Relaxed structures from a DFT study of anatase TiO2 with 1 Te for Ti in 16 formula units; stress-free

They can include metastable forms, forms that only their symmetry keeps from distorting, and reference structures, such as a clean host or a free molecule. Many lattices were held, and may come from another functional. Learned potentials proposed many of the starting structures, and made any amorphous part.

A crystal, started in the anatase structure (Ti15TeO32), relaxed in PBEsol with the lattice free:
{"group": "P-4m2", "cell": {"a": 7.588, "c": 9.644}, "sites": [["O", "2e", 0, 0, 0.2781], ["O", "2f", 0.5, 0.5, 0.2937], ["O", "2g", 0, 0.5, 0.2819], ["O", "2g", 0, 0.5, 0.7052], ["O", "4j", 0, 0.2532, 0.038], ["O", "4j", 0, 0.2619, 0.4451], ["O", "4k", 0.2503, 0.5, 0.5438], ["O", "4k", 0.2519, 0.5, 0.9574], ["O", "8l", 0.2511, 0.2519, 0.7951], ["Te", "1d", 0, 0, 0.5], ["Ti", "1c", 0.5, 0.5, 0.5], ["Ti", "2g", 0, 0.5, 0.4987], ["Ti", "4h", 0.2524, 0.2524, 0], ["Ti", "4j", 0, 0.2546, 0.2395], ["Ti", "4k", 0.2502, 0.5, 0.7497]]}

A crystal, started in the anatase structure (Ti15TeO32), relaxed in r2SCAN+rVV10 with the lattice free:
{"group": "C2", "cell": {"a": 10.754, "b": 10.727, "c": 9.619, "beta": 90.64}, "sites": [["O", "4c", 0.0001, 0.254, 0.705], ["O", "4c", 0.0002, 0.7517, 0.2939], ["O", "4c", 0.0029, 0.5038, 0.7933], ["O", "4c", 0.0068, 0.0035, 0.7786], ["O", "4c", 0.1222, 0.3726, 0.956], ["O", "4c", 0.1238, 0.3768, 0.5423], ["O", "4c", 0.1239, 0.1292, 0.0519], ["O", "4c", 0.1239, 0.6253, 0.4579], ["O", "4c", 0.1259, 0.1265, 0.4624], ["O", "4c", 0.1262, 0.6235, 0.0426], ["O", "4c", 0.1276, 0.8737, 0.5379], ["O", "4c", 0.1408, 0.8711, 0.9445], ["O", "4c", 0.2444, 0.4988, 0.2952], ["O", "4c", 0.2477, 0.9978, 0.294], ["O", "4c", 0.2486, 0.245, 0.2181], ["O", "4c", 0.2497, 0.2497, 0.7943], ["Te", "2a", 0, 0.9995, 0], ["Ti", "2a", 0, 0.4986, 0], ["Ti", "2b", 0, 0.2536, 0.5], ["Ti", "2b", 0, 0.7495, 0.5], ["Ti", "4c", 0.1234, 0.6276, 0.2502], ["Ti", "4c", 0.1239, 0.1272, 0.2617], ["Ti", "4c", 0.1258, 0.377, 0.7512], ["Ti", "4c", 0.1315, 0.8735, 0.7414], ["Ti", "4c", 0.2472, 0.4996, 0.5], ["Ti", "4c", 0.2487, 0.2473, 0.0017]]}

A crystal, started in the anatase structure (Ti15TeO32), relaxed in LDA with the lattice free:
{"group": "P-4m2", "cell": {"a": 7.531, "c": 9.556}, "sites": [["O", "2e", 0, 0, 0.2775], ["O", "2f", 0.5, 0.5, 0.2934], ["O", "2g", 0, 0.5, 0.2818], ["O", "2g", 0, 0.5, 0.7055], ["O", "4j", 0, 0.2534, 0.0371], ["O", "4j", 0, 0.2617, 0.445], ["O", "4k", 0.2501, 0.5, 0.5432], ["O", "4k", 0.2521, 0.5, 0.9576], ["O", "8l", 0.2512, 0.2518, 0.7947], ["Te", "1d", 0, 0, 0.5], ["Ti", "1c", 0.5, 0.5, 0.5], ["Ti", "2g", 0, 0.5, 0.4983], ["Ti", "4h", 0.2524, 0.2524, 0], ["Ti", "4j", 0, 0.2545, 0.2393], ["Ti", "4k", 0.2501, 0.5, 0.7497]]}
